Relaxed structures: amorphous SiO2/HfO2 with an oxide layer of 50% Na and 50% W

Each slab has the added oxide between SiO2 below and HfO2 above. Learned potentials melted, quenched and relaxed it. DFT then relaxed only its middle, for up to 12 steps.

A slab (Hf24Na4O110Si24W4), relaxed in r2SCAN:
166
Lattice="10.5 0 0 0 10.5 0 0 0 29" pbc="T T F"
O 4.05 3.231 5.016
O 6.595 4.036 5.088
O 1.349 4.02 5.268
O 7.47 6.649 5.279
O 6.12 1.372 5.426
O 5.039 7.69 5.434
O 3.249 5.728 5.499
Si 5.555 2.891 5.601
O 6.96 9.418 5.636
Si 2.902 4.169 5.748
O 9.084 4.483 5.687
Si 7.578 5.099 5.853
Si 6.583 7.89 5.915
O 8.576 0.774 6.107
Si 0.034 3.964 6.253
Si 3.808 7.034 6.263
Si 7.029 0.372 6.362
O 2.605 8.134 6.372
O 0.008 2.388 6.641
O 0.534 10.145 6.605
Si 9.966 0.881 6.917
O 5.448 2.96 7.207
O 2.979 3.756 7.34
Si 1.488 8.949 7.258
O 0.316 5.029 7.444
O 6.995 5.216 7.388
O 6.71 7.757 7.54
O 4.504 6.445 7.637
O 0.514 7.755 7.814
O 6.599 0.377 7.986
Si 6.077 6.374 8.107
Si 4.164 3.02 8.164
O 2.411 9.719 8.344
O 9.461 0.794 8.447
Si 0.559 6.25 8.455
O 3.743 1.508 8.572
Si 5.194 0.708 9.108
O 2.015 6.218 9.18
O 4.802 3.852 9.399
O 9.916 6.124 9.574
O 6.078 6.295 9.724
Si 10.254 0.75 9.949
Si 2.63 9.882 9.902
O 4.299 10.093 9.96
O 7.633 3.526 10.133
O 1.392 0.45 10.212
O 5.829 1.699 10.244
Si 6.039 3.325 10.37
O 9.977 2.23 10.553
Si 2.339 6.824 10.651
O 2.368 8.466 10.703
O 9.579 9.969 10.686
Si 5.326 5.944 11.13
O 3.734 6.194 11.113
Si 8.807 3.163 11.249
Si 10.036 6.084 11.188
O 5.696 4.407 11.587
O 1.12 6.312 11.619
O 7.303 9.099 11.65
O 9.5 4.629 11.669
O 9.276 7.419 11.693
Si 8.922 9.018 11.79
O 5.867 6.943 12.285
O 8.179 2.296 12.422
Si 6.412 8.383 12.798
O 9.394 9.486 13.292
O 5.294 9.354 13.415
O 1.937 0.559 13.97
O 7.445 7.949 13.996
O 6.849 0.759 14.104
Na 1.615 8.412 14.077
O 7.95 4.05 14.22
Na 6.662 5.726 14.19
Na 0.897 3.03 14.387
W 7.996 2.322 14.488
Si 8.805 8.67 14.593
O 9.939 7.413 14.666
Si 5.718 10.298 14.714
O 9.621 1.854 14.851
O 3.703 7.821 14.982
O 4.414 0.751 15.121
O 4.746 5.259 15.185
O 10.435 4.744 15.369
W 2.621 0.584 15.555
W 9.681 6.139 15.996
O 8.672 9.233 16.045
O 6.041 9.409 15.994
O 7.173 2.368 16.136
Na 4.844 3.162 16.148
W 3.945 6.524 16.113
O 2.104 2.178 16.175
O 7.935 5.921 16.206
O 1.941 9.53 16.186
O 2.306 5.795 16.312
O 10.494 6.741 17.494
O 5.249 6.791 17.464
Hf 7.21 9.526 17.634
O 3.296 0.565 17.919
O 5.982 0.711 17.94
O 8.483 0.596 18.016
O 5.917 4.003 17.973
O 0.778 0.584 18.138
O 0.703 3.959 18.061
O 3.221 3.991 18.12
O 8.458 4.089 18.093
O 2.898 7.543 18.051
O 7.909 7.611 18.226
Hf 7.206 2.322 18.271
Hf 7.101 5.678 18.28
Hf 2.005 9.427 18.31
Hf 1.87 2.305 18.445
Hf 1.843 5.613 18.388
O 5.657 9.092 19.179
O 0.402 8.965 19.371
Hf 4.681 0.514 19.477
Hf 9.771 0.498 19.544
Hf 4.487 7.486 19.491
Hf 4.607 4.005 19.585
Hf 9.81 4.021 19.589
Hf 9.49 7.526 19.562
O 5.735 2.288 19.814
O 5.696 5.84 19.782
O 0.384 5.855 19.785
O 0.443 2.284 19.899
O 3.204 2.212 20.001
O 8.443 2.263 19.981
O 8.353 5.743 19.994
O 3.151 5.762 19.99
O 3.208 9.335 19.976
O 8.487 9.337 20.046
O 4.328 0.526 21.674
O 9.577 0.527 21.667
O 4.326 4.022 21.674
O 9.575 4.024 21.669
O 4.323 7.521 21.668
O 9.573 7.522 21.663
O 1.798 0.526 21.868
O 7.045 0.522 21.864
O 1.796 4.024 21.868
O 7.045 4.021 21.867
O 1.792 7.524 21.857
O 7.043 7.522 21.857
Hf 8.159 5.773 22.146
Hf 2.909 9.273 22.149
Hf 8.159 9.272 22.144
Hf 2.912 2.275 22.158
Hf 8.161 2.272 22.151
Hf 2.909 5.775 22.152
Hf 0.32 7.523 23.249
Hf 0.323 0.522 23.255
Hf 5.574 0.52 23.259
Hf 0.32 4.023 23.257
Hf 5.573 4.021 23.259
Hf 5.572 7.52 23.252
O 4.275 2.276 23.638
O 9.524 2.275 23.629
O 4.274 5.776 23.629
O 9.522 5.778 23.625
O 4.275 9.271 23.624
O 9.524 9.274 23.619
O 1.466 2.274 23.682
O 6.718 2.27 23.678
O 1.465 5.776 23.676
O 6.717 5.774 23.674
O 1.467 9.27 23.674
O 6.719 9.268 23.674

A slab (Hf24Na4O110Si24W4), relaxed in r2SCAN:
166
Lattice="10.5 0 0 0 10.5 0 0 0 29" pbc="T T F"
O 5.556 5.339 5.021
O 2.915 6.08 5.048
O 4.749 7.971 5.141
O 3.831 10.454 5.06
O 6.627 9.704 5.164
O 1.243 9.675 5.295
Si 4.431 6.442 5.526
O 7.293 3.114 5.573
O 9.223 9.119 5.563
Si 5.069 9.499 5.6
O 1.045 4.351 5.681
O 0.517 7.113 5.68
Si 2.395 0.167 5.858
O 1.891 1.73 5.913
Si 1.555 5.878 5.937
O 9.864 2.401 5.984
Si 6.113 4.17 6.019
Si 0.204 8.68 6.071
Si 7.862 9.688 6.241
Si 0.844 2.901 6.418
O 4.822 3.277 6.492
Si 8.362 2.306 6.55
O 8.015 0.734 6.729
O 4.457 6.346 7.14
O 5.171 9.845 7.199
O 2.683 10.059 7.345
O 6.718 4.893 7.358
O 1.917 5.953 7.518
O 7.599 8.615 7.456
O 0.293 8.938 7.678
O 8.348 3.036 8.021
O 0.941 3.118 8.031
Si 4.509 2.993 8.071
Si 3.371 5.82 8.203
Si 4.021 10.445 8.181
O 3.85 1.557 8.27
Si 7.117 3.914 8.602
O 3.652 4.265 8.62
O 5.882 2.922 8.909
Si 7.579 8.516 9.085
Si 0.155 8.807 9.297
O 3.65 6.829 9.421
Si 0.855 3.341 9.625
O 6.996 7.1 9.612
O 9.081 8.696 9.637
O 4.084 9.972 9.698
O 6.626 9.594 9.808
O 0.87 7.49 9.949
O 7.447 4.637 9.978
O 0.725 10.167 9.969
O 9.831 3.147 10.128
O 1.345 4.834 10.08
O 1.711 2.144 10.342
Si 6.893 5.949 10.733
Si 5.301 9.689 10.743
Si 1.225 6.234 10.925
Si 4.098 6.89 10.975
Si 1.078 0.81 11.063
O 5.319 5.799 11.21
O 7.768 1.848 11.364
O 4.778 8.293 11.418
Si 9.222 2.512 11.495
O 2.674 6.496 11.679
O 5.6 0.327 11.826
O 10.277 1.333 11.895
O 0.056 6.039 12.025
O 7.899 6.111 11.98
O 2.117 0.196 12.133
Si 6.655 1.415 12.514
O 9.201 3.772 12.536
Si 9.206 5.387 12.627
Na 4.233 3.916 12.785
O 5.951 2.628 13.18
O 7.562 0.544 13.623
W 2.531 0.559 13.954
O 3.229 2.163 14.08
O 9.11 5.723 14.217
O 3.391 5.282 14.362
O 3.64 9.863 14.572
O 1.117 0.585 14.973
O 7.009 8.653 15.203
O 6.509 4.888 15.305
W 7.354 10.35 15.345
Na 5.171 2.698 15.36
W 8.132 5.254 15.717
O 1.034 4.988 15.818
Na 4.806 8.518 15.917
O 5.917 0.562 16.009
W 2.748 5.279 15.975
Na 0.94 2.312 16.426
O 8.691 0.138 16.518
O 8.729 3.812 16.585
O 3.297 6.929 16.636
O 3.485 3.737 16.672
O 8.093 6.569 16.902
O 2.328 1.804 18.419
O 10.167 1.884 18.403
O 2.224 5.335 18.408
O 4.816 8.908 18.425
O 7.596 8.927 18.443
O 4.813 1.863 18.543
O 7.635 1.856 18.475
O 4.772 5.389 18.524
O 10.111 8.884 18.472
O 2.347 8.962 18.496
O 9.802 5.387 18.614
Hf 8.747 0.121 18.689
Hf 8.909 3.463 18.69
Hf 3.433 7.157 18.717
Hf 8.868 7.304 18.728
Hf 3.496 3.589 18.769
Hf 3.512 0.132 18.899
O 7.267 3.888 19.803
Hf 6.205 1.906 19.949
O 7.265 6.958 19.913
Hf 6.164 8.877 19.924
Hf 0.946 1.849 20.008
Hf 0.859 5.37 19.973
Hf 0.938 8.904 20.005
Hf 5.973 5.41 20.074
O 7.277 0.13 20.197
O 2.026 3.618 20.215
O 2.001 7.103 20.181
O 2.094 0.147 20.351
O 10.027 0.151 20.4
O 10.006 3.545 20.439
O 4.74 7.187 20.445
O 4.791 0.102 20.461
O 4.777 3.619 20.474
O 10.008 7.189 20.462
O 0.668 1.881 22.124
O 5.918 1.881 22.122
O 0.669 5.382 22.126
O 5.919 5.383 22.123
O 0.672 8.876 22.128
O 5.92 8.879 22.124
O 3.392 1.889 22.317
O 8.641 1.88 22.316
O 3.39 5.392 22.319
O 8.642 5.384 22.32
O 3.392 8.887 22.319
O 8.643 8.881 22.319
Hf 4.507 0.137 22.605
Hf 9.757 0.132 22.606
Hf 4.506 3.64 22.605
Hf 9.757 3.633 22.606
Hf 4.509 7.138 22.608
Hf 9.761 7.133 22.611
Hf 1.921 1.888 23.708
Hf 7.169 1.881 23.706
Hf 1.921 5.388 23.712
Hf 7.172 5.382 23.709
Hf 1.924 8.886 23.712
Hf 7.173 8.881 23.709
O 0.626 0.138 24.081
O 3.067 0.139 24.13
O 5.874 0.136 24.08
O 8.317 0.131 24.131
O 0.625 3.638 24.081
O 3.068 3.639 24.132
O 5.875 3.636 24.08
O 8.316 3.63 24.129
O 0.63 7.132 24.087
O 3.073 7.14 24.139
O 5.88 7.133 24.082
O 8.321 7.133 24.137

A slab (Hf24Na4O110Si24W4), relaxed in r2SCAN:
166
Lattice="10.5 0 0 0 10.5 0 0 0 29" pbc="T T F"
O 7.792 6.409 5.086
O 9.318 0.576 5.2
O 6.5 4.325 5.239
O 5.131 6.697 5.194
O 0.735 9.336 5.224
O 4.4 3.028 5.276
O 9.634 3.344 5.37
O 7.236 1.981 5.525
O 1.735 3.892 5.461
O 2.828 7.731 5.483
O 10.344 5.91 5.577
Si 6.416 5.857 5.661
Si 5.953 2.95 5.841
O 9.013 8.357 5.84
Si 8.843 1.992 5.86
Si 9.833 9.723 5.936
Si 0.259 4.372 5.981
Si 9.035 6.769 6.042
Si 2.049 9.017 6.081
Si 3.193 3.701 6.189
O 2.794 10.474 6.189
Si 3.943 6.858 6.297
O 3.531 5.275 6.67
O 3.059 2.506 7.312
O 6.294 5.914 7.29
O 9.304 1.963 7.429
O 5.747 2.725 7.43
Si 2.815 0.906 7.541
O 4.352 7.884 7.533
O 9.842 10.011 7.536
O 0.318 4.396 7.608
O 8.743 6.346 7.614
O 1.593 8.544 7.564
O 1.346 0.961 8.232
Si 10.226 0.905 8.263
O 3.918 0.04 8.427
Si 7.461 5.685 8.392
O 7.516 4.09 8.709
Si 4.173 8.942 8.774
Si 6.141 3.225 8.913
O 1.493 6.379 8.941
Si 1.512 7.967 9.042
Si 0.824 4.916 9.06
O 4.809 4.017 9.443
O 2.049 3.972 9.609
O 5.545 8.868 9.582
O 2.912 8.469 9.698
O 9.753 0.933 9.786
O 0.233 8.571 9.794
O 7.633 6.255 9.907
O 6.521 2.082 9.965
O 10.062 5.033 10.054
O 8.034 9.005 10.229
Si 3.48 4.005 10.385
Si 9.495 8.661 10.834
Si 6.533 9.138 10.813
Si 8.853 5.737 10.939
Si 9.822 0.961 11.43
O 3.582 2.661 11.36
O 3.561 5.297 11.357
O 6.264 0.073 11.497
Si 6.812 1.598 11.484
Na 2.428 0.497 11.607
O 9.444 7.207 11.555
O 8.37 1.598 11.883
O 9.85 9.843 11.876
O 0.571 1.691 12.005
O 6.206 8.107 12.04
O 8.5 4.871 12.181
O 3.58 9.01 12.235
O 5.92 2.447 12.555
Na 10.444 3.709 12.69
Si 4.339 2.666 12.833
Si 3.033 5.278 12.933
O 1.479 5.284 13.062
Na 1.361 7.748 13.219
W 4.721 8.139 13.22
O 3.931 4.037 13.581
O 3.581 6.698 13.606
O 3.788 1.392 13.709
Na 8.797 6.458 13.713
O 6.093 6.723 14.227
O 1.731 9.907 14.334
O 4.855 9.221 14.557
W 2.661 0.668 15.064
O 0.268 7.022 15.135
O 1.56 1.929 15.395
O 8.245 6.326 15.866
W 6.514 6.385 15.912
O 5.88 4.778 16.463
O 2.008 5.174 16.551
W 1.08 6.729 16.628
O 2.421 7.912 16.7
O 3.168 0.111 16.753
O 5.913 7.802 16.865
O 0.009 5.83 17.979
O 0.469 8.186 18.102
O 0.52 0.228 18.195
O 7.699 0.153 18.154
O 4.1 3.001 18.227
Hf 2.259 9.462 18.221
O 7.641 2.987 18.282
O 0.594 3.202 18.337
O 7.605 5.463 18.342
O 4.124 5.562 18.295
Hf 2.484 4.258 18.377
O 7.863 8.181 18.392
Hf 6.111 9.248 18.391
Hf 5.84 4.375 18.525
O 4.132 8.663 18.589
Hf 9.267 4.272 18.682
Hf 9.366 9.613 18.683
O 5.654 0.518 19.482
O 2.528 0.532 19.608
Hf 7.539 1.603 19.691
Hf 0.651 1.674 19.701
O 2.179 5.75 19.737
Hf 4.042 6.976 19.74
Hf 4.102 1.75 19.819
Hf 7.616 6.814 19.849
Hf 0.506 6.91 19.823
O 5.809 5.797 20.044
O 9.345 0.548 20.072
O 2.365 3.032 20.223
O 5.868 3.013 20.228
O 9.346 2.998 20.248
O 9.365 5.674 20.191
O 2.197 8.262 20.157
O 6.003 8.293 20.197
O 9.455 8.312 20.29
O 0.605 1.874 21.904
O 4.103 1.875 21.904
O 7.604 1.876 21.906
O 0.605 7.125 21.896
O 4.106 7.127 21.896
O 7.607 7.126 21.898
O 0.606 4.401 22.094
O 4.102 4.401 22.091
O 7.604 4.402 22.094
O 0.605 9.653 22.094
O 4.11 9.654 22.093
O 7.608 9.655 22.09
Hf 2.353 3.284 22.386
Hf 5.853 3.287 22.384
Hf 9.354 3.286 22.385
Hf 2.357 8.538 22.377
Hf 5.858 8.538 22.377
Hf 9.356 8.537 22.38
Hf 0.606 0.621 23.488
Hf 4.108 0.621 23.487
Hf 7.607 0.622 23.487
Hf 0.607 5.873 23.481
Hf 4.104 5.874 23.48
Hf 7.605 5.874 23.481
O 2.354 7.166 23.849
O 2.353 1.914 23.862
O 5.851 1.918 23.86
O 9.357 1.916 23.86
O 2.356 4.724 23.911
O 5.853 4.728 23.905
O 9.354 4.726 23.909
O 5.856 7.169 23.851
O 9.358 7.167 23.853
O 2.358 9.972 23.907
O 5.86 9.975 23.909
O 9.354 9.973 23.912

A slab (Hf24Na4O110Si24W4), relaxed in r2SCAN:
166
Lattice="10.5 0 0 0 10.5 0 0 0 29" pbc="T T F"
O 3.676 7.601 5.036
O 3.082 10.198 5.169
O 2.122 2.226 5.332
O 2.661 4.949 5.326
O 5.307 5.463 5.251
O 0.123 4.007 5.527
O 5.762 9.239 5.542
Si 3.829 6.07 5.633
Si 4.127 9.036 5.715
O 0.396 0.261 5.76
O 7.866 4.524 5.784
O 7.292 7.121 5.776
O 8.358 9.813 5.839
Si 1.979 0.696 5.908
O 8.884 2.026 5.885
Si 1.704 3.715 5.889
Si 6.698 5.622 6.132
Si 9.169 3.607 6.21
Si 7.172 8.71 6.208
Si 9.377 0.523 6.338
O 3.804 6.419 7.215
O 4.008 9.13 7.331
O 2.336 0.606 7.503
O 1.901 3.538 7.491
O 6.119 5.39 7.683
O 9.402 3.874 7.795
O 7.287 8.563 7.842
O 9.405 0.626 7.965
O 8.967 6.445 8.078
Si 3.455 10.267 8.327
Si 4.685 5.792 8.407
Si 9.754 5.168 8.7
O 9.78 8.731 8.701
O 4.608 0.813 8.849
O 0.86 5.498 8.752
Si 8.414 7.812 8.753
Si 2.011 4.306 8.889
O 3.573 4.739 9.03
Si 9.943 10.266 9.162
O 3.141 9.289 9.592
O 5.142 6.595 9.737
O 0.902 10.449 9.801
O 1.566 3.301 10.088
O 9.162 4.744 10.168
O 9.044 0.508 10.263
Si 5.024 1.19 10.383
O 6.604 1.352 10.353
O 8.067 8.066 10.355
O 4.404 2.592 10.89
Si 7.915 1.085 11.218
Si 3.506 9.288 11.164
Si 4.847 6.502 11.338
Si 0.829 10.34 11.436
O 4.628 10.445 11.363
Si 1.22 2.917 11.634
O 8.359 2.562 11.741
Si 9.02 4.06 11.653
O 3.916 7.801 11.698
O 4.102 5.127 11.775
Si 8.566 8.852 11.766
O 10.149 9.286 11.811
O 0.736 1.391 11.914
O 2.191 9.702 11.991
Si 4.07 3.532 12.185
O 0.043 3.873 12.202
O 6.159 6.63 12.225
O 7.724 10.234 12.152
O 2.51 3.21 12.551
O 8.221 5.082 12.588
O 8.411 7.726 12.89
Si 7.485 6.418 13.142
O 4.977 3.195 13.44
Na 3.255 7.111 13.974
O 7.174 6.355 14.686
Na 1.043 2.962 14.831
O 2.417 8.789 14.77
O 2.186 5.014 14.903
O 7.316 3.445 15.082
O 4.702 0.848 15.17
O 1.431 0.864 15.264
Hf 5.299 2.925 15.365
O 5.103 8.351 15.367
O 10.317 8.94 15.428
O 7.195 10.06 15.509
O 4.924 4.994 15.79
W 1.451 9.732 15.866
W 5.5 9.95 15.972
O 9.891 4.038 16.103
O 9.021 1.442 16.216
W 3.121 4.993 16.367
O 3.434 3.048 16.511
W 8.443 3.132 16.509
Hf 6.769 6.521 16.622
Na 10.3 6.534 16.705
O 3.088 6.754 16.719
Hf 8.941 9.89 16.668
O 6.394 2.142 16.916
O 8.197 7.834 17.181
O 7.655 4.973 17.393
O 2.669 9.586 17.369
O 0.265 9.974 17.588
O 5.295 9.7 17.758
O 1.934 4.685 17.892
O 5.358 6.956 18.019
Hf 3.559 7.94 18.349
O 8.423 2.971 18.452
O 4.831 4.246 18.474
O 8.297 10.021 18.471
Hf 2.864 2.78 18.646
Hf 6.209 2.721 18.806
O 1.613 7.633 18.83
O 4.439 1.612 18.945
O 1.644 1.327 19.087
O 9.864 6.46 19.151
Hf 1.381 9.848 19.29
Hf 8.47 8.224 19.385
Hf 8.649 4.905 19.529
Hf 1.475 5.692 19.736
Hf 5.377 5.697 19.734
O 7.305 6.506 19.683
O 3.509 6.479 19.824
Hf 5.358 10.425 19.778
Na 8.995 1.172 19.907
O 6.725 1.285 20.011
O 3.433 9.365 19.962
O 2.896 3.94 20.214
O 6.773 4.107 20.204
O 10.429 4.177 20.163
O 6.692 8.979 20.199
O 10.208 9.138 20.171
O 1.548 5.22 21.815
O 5.05 5.223 21.817
O 8.539 5.221 21.819
O 1.546 10.468 21.811
O 5.046 10.471 21.805
O 8.537 10.47 21.807
O 1.55 2.691 22.004
O 5.047 2.694 22.009
O 8.545 2.694 22.007
O 1.549 7.941 22.007
O 5.052 7.94 22.01
O 8.548 7.94 22.007
Hf 3.299 3.807 22.298
Hf 6.796 3.811 22.301
Hf 10.299 3.808 22.296
Hf 3.301 9.055 22.291
Hf 6.798 9.057 22.291
Hf 10.298 9.056 22.292
Hf 1.548 1.218 23.394
Hf 5.047 1.216 23.394
Hf 8.544 1.22 23.393
Hf 1.549 6.47 23.399
Hf 5.05 6.47 23.403
Hf 8.548 6.471 23.403
O 3.296 2.363 23.823
O 6.796 2.366 23.823
O 10.299 2.364 23.816
O 3.299 5.173 23.773
O 6.796 5.174 23.781
O 10.3 5.173 23.77
O 3.299 7.615 23.821
O 6.801 7.618 23.825
O 10.299 7.616 23.821
O 3.3 10.421 23.764
O 6.793 10.424 23.765
O 10.291 10.423 23.764

A slab (Hf24Na4O110Si24W4), relaxed in r2SCAN:
166
Lattice="10.5 0 0 0 10.5 0 0 0 30" pbc="T T F"
O 2.317 4.683 5.452
O 4.77 3.497 5.646
O 10.159 4.002 5.615
O 4.715 6.122 5.723
O 7.372 3.883 6.004
Si 3.841 4.795 6.045
O 1.594 2.268 6.226
Si 1.159 3.825 6.241
O 6.919 7.622 6.256
O 6.469 1.469 6.478
Si 6.066 3.047 6.529
O 2.811 0.039 6.598
Si 8.874 3.632 6.566
O 8.157 9.908 6.599
Si 5.41 7.195 6.733
O 4.389 8.449 6.801
O 8.982 2.022 6.86
O 9.612 7.793 7.013
Si 8.081 8.376 7.14
Si 7.846 0.887 7.155
Si 2.26 1.358 7.375
Si 3.17 9.232 7.492
O 3.602 4.779 7.644
O 1.856 8.238 7.658
O 1.033 4.197 7.827
O 8.996 4.578 7.889
O 5.712 3.369 8.101
Si 0.318 7.854 8.134
O 3.384 2.216 8.187
O 5.585 6.609 8.248
O 1.217 0.791 8.477
Si 4.162 3.597 8.586
O 7.768 0.681 8.741
Si 10.361 4.846 8.742
O 7.567 8.204 8.7
O 0.245 6.421 8.907
O 3.718 9.927 8.868
O 10.392 9.069 9.11
Si 6.697 7.016 9.419
Si 0.629 10.377 9.663
O 4.077 3.83 10.149
Si 7.057 0.894 10.241
O 10.487 4.121 10.171
O 7.913 6.204 10.213
Si 3.282 10.287 10.395
O 10.257 0.878 10.501
O 5.694 1.796 10.453
O 5.608 7.153 10.627
O 1.788 9.752 10.613
O 3.232 1.352 10.81
O 6.683 9.886 10.803
Si 4.346 2.493 11.056
O 8.024 1.683 11.261
O 4.163 9.535 11.503
Si 9.491 1.322 11.834
Si 0.142 4.171 11.794
Si 8.349 6.338 11.819
Si 5.692 9.537 12.055
O 1.71 4.501 12.222
O 9.56 5.331 12.21
Si 5.542 6.673 12.187
O 8.698 7.888 12.208
O 10.197 2.697 12.374
O 4.093 3.162 12.511
O 4.192 5.821 12.521
O 6.929 5.891 12.575
O 9.38 0.012 12.781
Si 3.217 4.513 12.905
O 5.666 8.142 12.911
O 5.936 0.257 13.077
Si 9.512 8.928 13.238
O 0.549 8.459 13.372
Na 2.699 8.977 13.439
O 3.063 4.53 14.504
O 3.582 0.146 14.795
W 5.27 0.641 14.803
O 9.097 8.75 14.786
O 5.481 2.354 15.092
Na 6.347 4.431 15.287
O 0.037 6.157 15.279
W 0.383 7.831 15.377
O 2.149 8.02 15.398
O 8.282 3.601 15.916
O 6.117 10.133 15.936
W 3.091 4.094 16.354
O 2.983 2.395 16.555
Na 2.852 9.777 16.892
Na 8.37 9.872 16.904
O 4.655 4.705 17.015
O 0.029 8.418 17.057
O 9.699 1.452 17.17
O 1.706 4.773 17.187
W 8.382 2.691 17.387
O 6.947 1.613 17.562
O 9.707 3.289 18.747
O 7.367 3.802 18.698
O 4.39 9.991 18.786
O 1.648 10.154 18.824
O 9.691 6.514 18.916
O 4.405 6.688 18.918
O 1.673 6.685 18.985
O 6.879 6.662 18.959
O 6.926 9.9 18.991
O 9.663 10.068 19.004
O 1.693 3.006 19.097
O 4.75 2.991 19.058
Hf 5.594 1.125 19.2
Hf 0.359 1.317 19.173
Hf 0.532 4.94 19.209
Hf 5.549 4.948 19.154
Hf 0.272 8.303 19.185
Hf 5.595 8.308 19.402
Hf 8.273 6.566 20.434
Hf 2.917 10.069 20.43
O 9.351 1.482 20.54
Hf 3.124 3.023 20.479
Hf 8.299 3.275 20.513
Hf 3.008 6.637 20.468
Hf 8.281 10.094 20.472
O 4.116 4.856 20.603
O 4.114 1.217 20.675
O 9.346 8.3 20.684
O 6.839 1.399 20.781
O 9.475 4.848 20.752
O 4.129 8.385 20.792
O 1.558 1.236 20.916
O 6.817 4.836 20.909
O 1.631 4.902 20.898
O 1.567 8.404 20.876
O 6.847 8.316 20.979
O 2.732 3.1 22.581
O 7.983 3.098 22.584
O 2.728 6.608 22.579
O 7.98 6.597 22.583
O 2.734 10.099 22.577
O 7.985 10.092 22.585
O 0.207 3.101 22.773
O 5.459 3.099 22.778
O 0.203 6.601 22.773
O 5.455 6.599 22.775
O 0.208 10.1 22.772
O 5.46 10.099 22.778
Hf 1.325 1.35 23.062
Hf 6.575 1.348 23.071
Hf 1.321 4.852 23.064
Hf 6.572 4.851 23.069
Hf 6.573 8.349 23.068
Hf 1.324 8.351 23.061
Hf 3.987 3.098 24.165
Hf 9.239 3.098 24.166
Hf 3.984 6.6 24.163
Hf 9.237 6.599 24.165
Hf 3.987 10.097 24.163
Hf 9.242 10.096 24.164
O 2.696 1.351 24.534
O 7.948 1.35 24.54
O 2.692 4.854 24.534
O 7.946 4.851 24.539
O 7.946 8.348 24.541
O 2.695 8.355 24.535
O 5.136 1.348 24.591
O 10.388 1.347 24.586
O 5.133 4.849 24.591
O 10.386 4.849 24.588
O 5.135 8.347 24.591
O 10.388 8.349 24.588
